Relaxed surfaces of TiHfO4 (C2/m)

Miller indices refer to the conventional cell with roughly a = 10.9 Å, b = 3.9 Å, c = 7.8 Å, beta = 111.0°. A slab's termination, or an adsorbate's site, needn't be the most stable one. Unless it was free, the lattice is the bulk crystal's, which may come from another functional.

A (001) slab (4 Hf, 16 O and 4 Ti atoms), relaxed in r2SCAN:
24
Lattice="3.8895 0 0 -1.9447 5.4025 0 0 0 28.3387" pbc="T T F"
O 0 2.053 7.555
O 1.945 4.089 8.312
Ti 0 3.594 8.427
O 1.945 0.198 8.899
Hf 0 0.682 9.056
O 0 2.679 9.989
O 0 0.413 11.171
Hf 0 2.367 12.033
O 1.945 2.866 12.184
O 0 4.4 12.665
Ti 1.945 4.769 12.768
O 0 1.109 13.627
O 1.945 4.293 14.712
Ti 0 0.633 15.571
O 1.945 1.003 15.674
O 0 2.537 16.155
Hf 1.945 3.036 16.306
O 1.945 4.99 17.168
O 1.945 2.723 18.349
Hf 1.945 4.72 19.283
O 0 5.204 19.44
Ti 1.945 1.809 19.912
O 0 1.313 20.027
O 1.945 3.35 20.783

A (001) slab with H2O added as an adsorbate (2 H, 8 Hf, 33 O and 8 Ti atoms), relaxed in r2SCAN with the first 36 atoms held:
51
Lattice="1.9447 5.4025 0 -7.779 0 0 0 0 28.3387" pbc="T T F"
O -3.889 2.053 6.305
O 0 2.053 6.305
O -5.834 4.089 7.062
O -1.945 4.089 7.062
Ti -3.889 3.594 7.177
Ti 0 3.594 7.177
O -5.834 0.198 7.649
O -1.945 0.198 7.649
Hf -3.889 0.682 7.806
Hf 0 0.682 7.806
O -3.889 2.679 8.739
O 0 2.679 8.739
O -3.889 0.413 9.921
O 0 0.413 9.921
Hf -3.889 2.367 10.783
Hf 0 2.367 10.783
O -5.834 2.866 10.934
O -1.945 2.866 10.934
O -3.889 4.4 11.415
O 0 4.4 11.415
Ti -5.834 4.769 11.518
Ti -1.945 4.769 11.518
O -3.889 1.109 12.377
O 0 1.109 12.377
O -5.834 4.293 13.462
O -1.945 4.293 13.462
Ti -3.889 0.633 14.321
Ti 0 0.633 14.321
O -5.834 1.003 14.424
O -1.945 1.003 14.424
O -3.889 2.537 14.905
O 0 2.537 14.905
Hf -5.834 3.036 15.056
Hf -1.945 3.036 15.056
O -5.834 4.99 15.918
O -1.945 4.99 15.918
O -5.83 2.741 17.106
O -1.959 2.735 17.143
Hf -1.936 4.748 17.996
Hf -5.84 4.769 18.011
O -3.885 5.252 18.143
O 0 5.285 18.062
Ti -5.834 1.845 18.672
O -3.904 1.347 18.831
O 0.022 1.326 18.845
Ti -1.961 1.844 18.785
O -5.872 3.416 19.535
O -1.873 3.456 19.563
O -1.969 0.739 20.784
H -0.577 5.347 20.753
H -1.082 0.416 20.981

A (001) slab with NH3 added as an adsorbate (3 H, 8 Hf, 1 N, 32 O and 8 Ti atoms), relaxed in r2SCAN with the first 36 atoms held:
52
Lattice="1.9447 5.4025 0 -7.779 0 0 0 0 28.3387" pbc="T T F"
O -3.889 2.053 6.305
O 0 2.053 6.305
O -5.834 4.089 7.062
O -1.945 4.089 7.062
Ti -3.889 3.594 7.177
Ti 0 3.594 7.177
O -5.834 0.198 7.649
O -1.945 0.198 7.649
Hf -3.889 0.682 7.806
Hf 0 0.682 7.806
O -3.889 2.679 8.739
O 0 2.679 8.739
O -3.889 0.413 9.921
O 0 0.413 9.921
Hf -3.889 2.367 10.783
Hf 0 2.367 10.783
O -5.834 2.866 10.934
O -1.945 2.866 10.934
O -3.889 4.4 11.415
O 0 4.4 11.415
Ti -5.834 4.769 11.518
Ti -1.945 4.769 11.518
O -3.889 1.109 12.377
O 0 1.109 12.377
O -5.834 4.293 13.462
O -1.945 4.293 13.462
Ti -3.889 0.633 14.321
Ti 0 0.633 14.321
O -5.834 1.003 14.424
O -1.945 1.003 14.424
O -3.889 2.537 14.905
O 0 2.537 14.905
Hf -5.834 3.036 15.056
Hf -1.945 3.036 15.056
O -5.834 4.99 15.918
O -1.945 4.99 15.918
O -5.846 2.732 17.131
O -1.94 2.737 17.099
Hf -5.829 4.726 18.001
Hf -1.95 4.748 18.014
O -3.891 5.254 18.103
O 0.002 5.225 18.166
Ti -1.942 1.826 18.654
O -3.867 1.318 18.811
O -0.023 1.336 18.808
Ti -5.841 1.817 18.774
O -1.981 3.384 19.539
O -5.783 3.428 19.567
N -5.878 0.844 20.845
H -4.151 5.255 20.796
H -4.983 0.948 21.306
H -6.585 1.3 21.41

A (001) slab with NH3 added as an adsorbate (3 H, 8 Hf, 1 N, 32 O and 8 Ti atoms), relaxed in r2SCAN with the first 36 atoms held:
52
Lattice="1.9447 5.4025 0 -7.779 0 0 0 0 28.3387" pbc="T T F"
O -3.889 2.053 6.305
O 0 2.053 6.305
O -5.834 4.089 7.062
O -1.945 4.089 7.062
Ti -3.889 3.594 7.177
Ti 0 3.594 7.177
O -5.834 0.198 7.649
O -1.945 0.198 7.649
Hf -3.889 0.682 7.806
Hf 0 0.682 7.806
O -3.889 2.679 8.739
O 0 2.679 8.739
O -3.889 0.413 9.921
O 0 0.413 9.921
Hf -3.889 2.367 10.783
Hf 0 2.367 10.783
O -5.834 2.866 10.934
O -1.945 2.866 10.934
O -3.889 4.4 11.415
O 0 4.4 11.415
Ti -5.834 4.769 11.518
Ti -1.945 4.769 11.518
O -3.889 1.109 12.377
O 0 1.109 12.377
O -5.834 4.293 13.462
O -1.945 4.293 13.462
Ti -3.889 0.633 14.321
Ti 0 0.633 14.321
O -5.834 1.003 14.424
O -1.945 1.003 14.424
O -3.889 2.537 14.905
O 0 2.537 14.905
Hf -5.834 3.036 15.056
Hf -1.945 3.036 15.056
O -5.834 4.99 15.918
O -1.945 4.99 15.918
O -2.026 2.711 17.053
O -5.761 2.774 17.09
Hf -1.939 4.588 18.031
Hf -5.841 4.572 18.213
O -0.016 1.27 18.312
O -3.877 4.994 18.444
O -3.882 1.216 18.529
Ti -5.845 1.614 18.476
Ti -1.945 1.665 18.52
O -0.012 5.016 18.45
O -1.9 3.112 19.523
O -5.91 2.924 19.603
N -5.774 5.215 20.631
H 0.118 0.786 20.913
H -4.978 4.713 21.007
H 1.183 4.794 21.05

A (001) slab (8 Hf, 32 O and 8 Ti atoms), relaxed in r2SCAN with the first 36 atoms held:
48
Lattice="1.9447 5.4025 0 -7.779 0 0 0 0 28.3387" pbc="T T F"
O -3.889 2.053 6.305
O 0 2.053 6.305
O -5.834 4.089 7.062
O -1.945 4.089 7.062
Ti -3.889 3.594 7.177
Ti 0 3.594 7.177
O -5.834 0.198 7.649
O -1.945 0.198 7.649
Hf -3.889 0.682 7.806
Hf 0 0.682 7.806
O -3.889 2.679 8.739
O 0 2.679 8.739
O -3.889 0.413 9.921
O 0 0.413 9.921
Hf -3.889 2.367 10.783
Hf 0 2.367 10.783
O -5.834 2.866 10.934
O -1.945 2.866 10.934
O -3.889 4.4 11.415
O 0 4.4 11.415
Ti -5.834 4.769 11.518
Ti -1.945 4.769 11.518
O -3.889 1.109 12.377
O 0 1.109 12.377
O -5.834 4.293 13.462
O -1.945 4.293 13.462
Ti -3.889 0.633 14.321
Ti 0 0.633 14.321
O -5.834 1.003 14.424
O -1.945 1.003 14.424
O -3.889 2.537 14.905
O 0 2.537 14.905
Hf -5.834 3.036 15.056
Hf -1.945 3.036 15.056
O -5.834 4.99 15.918
O -1.945 4.99 15.918
O -5.834 2.724 17.1
O -1.945 2.724 17.101
Hf -5.834 4.722 18.033
Hf -1.945 4.721 18.033
O -3.889 5.208 18.187
O 0 5.207 18.187
Ti -5.833 1.81 18.662
Ti -1.946 1.809 18.662
O -3.889 1.315 18.778
O 0 1.314 18.778
O -5.834 3.352 19.534
O -1.945 3.351 19.534

A (001) slab (8 Hf, 32 O and 8 Ti atoms), relaxed in HSE06+D4 with the first 36 atoms held:
48
Lattice="1.9447 5.4025 0 -7.779 0 0 0 0 28.3387" pbc="T T F"
O -3.889 2.053 6.305
O 0 2.053 6.305
O -5.834 4.089 7.062
O -1.945 4.089 7.062
Ti -3.889 3.594 7.177
Ti 0 3.594 7.177
O -5.834 0.198 7.649
O -1.945 0.198 7.649
Hf -3.889 0.682 7.806
Hf 0 0.682 7.806
O -3.889 2.679 8.739
O 0 2.679 8.739
O -3.889 0.413 9.921
O 0 0.413 9.921
Hf -3.889 2.367 10.783
Hf 0 2.367 10.783
O -5.834 2.866 10.934
O -1.945 2.866 10.934
O -3.889 4.4 11.415
O 0 4.4 11.415
Ti -5.834 4.769 11.518
Ti -1.945 4.769 11.518
O -3.889 1.109 12.377
O 0 1.109 12.377
O -5.834 4.293 13.462
O -1.945 4.293 13.462
Ti -3.889 0.633 14.321
Ti 0 0.633 14.321
O -5.834 1.003 14.424
O -1.945 1.003 14.424
O -3.889 2.537 14.905
O 0 2.537 14.905
Hf -5.834 3.036 15.056
Hf -1.945 3.036 15.056
O -5.834 4.99 15.918
O -1.945 4.99 15.918
O -5.834 2.731 17.088
O -1.945 2.731 17.088
Hf -5.834 4.728 18.023
Hf -1.945 4.728 18.023
O -3.889 5.215 18.189
O 0 5.215 18.189
Ti -5.834 1.813 18.633
Ti -1.945 1.813 18.633
O -3.889 1.321 18.731
O 0 1.321 18.731
O -5.834 3.335 19.507
O -1.945 3.335 19.507

A (001) slab with H2O added as an adsorbate (2 H, 8 Hf, 33 O and 8 Ti atoms), relaxed in HSE06+D4 with the first 36 atoms held:
51
Lattice="1.9447 5.4025 0 -7.779 0 0 0 0 28.3387" pbc="T T F"
O -3.889 2.053 6.305
O 0 2.053 6.305
O -5.834 4.089 7.062
O -1.945 4.089 7.062
Ti -3.889 3.594 7.177
Ti 0 3.594 7.177
O -5.834 0.198 7.649
O -1.945 0.198 7.649
Hf -3.889 0.682 7.806
Hf 0 0.682 7.806
O -3.889 2.679 8.739
O 0 2.679 8.739
O -3.889 0.413 9.921
O 0 0.413 9.921
Hf -3.889 2.367 10.783
Hf 0 2.367 10.783
O -5.834 2.866 10.934
O -1.945 2.866 10.934
O -3.889 4.4 11.415
O 0 4.4 11.415
Ti -5.834 4.769 11.518
Ti -1.945 4.769 11.518
O -3.889 1.109 12.377
O 0 1.109 12.377
O -5.834 4.293 13.462
O -1.945 4.293 13.462
Ti -3.889 0.633 14.321
Ti 0 0.633 14.321
O -5.834 1.003 14.424
O -1.945 1.003 14.424
O -3.889 2.537 14.905
O 0 2.537 14.905
Hf -5.834 3.036 15.056
Hf -1.945 3.036 15.056
O -5.834 4.99 15.918
O -1.945 4.99 15.918
O -5.831 2.747 17.094
O -1.957 2.74 17.128
Hf -5.839 4.771 18.004
Hf -1.935 4.755 17.988
O 0.001 5.285 18.071
O -3.885 5.258 18.15
Ti -5.834 1.845 18.642
Ti -1.962 1.846 18.748
O 0.023 1.332 18.801
O -3.901 1.355 18.781
O -5.87 3.393 19.51
O -1.874 3.437 19.532
O -1.951 0.786 20.774
H -0.454 5.335 20.754
H -1.044 0.592 21.026

A (001) slab with NH3 added as an adsorbate (3 H, 8 Hf, 1 N, 32 O and 8 Ti atoms), relaxed in HSE06+D4 with the first 36 atoms held:
52
Lattice="1.9447 5.4025 0 -7.779 0 0 0 0 28.3387" pbc="T T F"
O -3.889 2.053 6.305
O 0 2.053 6.305
O -5.834 4.089 7.062
O -1.945 4.089 7.062
Ti -3.889 3.594 7.177
Ti 0 3.594 7.177
O -5.834 0.198 7.649
O -1.945 0.198 7.649
Hf -3.889 0.682 7.806
Hf 0 0.682 7.806
O -3.889 2.679 8.739
O 0 2.679 8.739
O -3.889 0.413 9.921
O 0 0.413 9.921
Hf -3.889 2.367 10.783
Hf 0 2.367 10.783
O -5.834 2.866 10.934
O -1.945 2.866 10.934
O -3.889 4.4 11.415
O 0 4.4 11.415
Ti -5.834 4.769 11.518
Ti -1.945 4.769 11.518
O -3.889 1.109 12.377
O 0 1.109 12.377
O -5.834 4.293 13.462
O -1.945 4.293 13.462
Ti -3.889 0.633 14.321
Ti 0 0.633 14.321
O -5.834 1.003 14.424
O -1.945 1.003 14.424
O -3.889 2.537 14.905
O 0 2.537 14.905
Hf -5.834 3.036 15.056
Hf -1.945 3.036 15.056
O -5.834 4.99 15.918
O -1.945 4.99 15.918
O -5.843 2.739 17.119
O -1.94 2.744 17.089
Hf -5.828 4.735 17.991
Hf -1.95 4.752 18.005
O -3.889 5.259 18.107
O 0.002 5.234 18.169
Ti -1.938 1.825 18.625
Ti -5.834 1.821 18.742
O -3.868 1.326 18.768
O -0.021 1.343 18.762
O -5.785 3.417 19.537
O -1.973 3.363 19.514
N -5.879 0.891 20.825
H -4.15 5.303 20.809
H -4.988 1.016 21.287
H -6.59 1.369 21.363
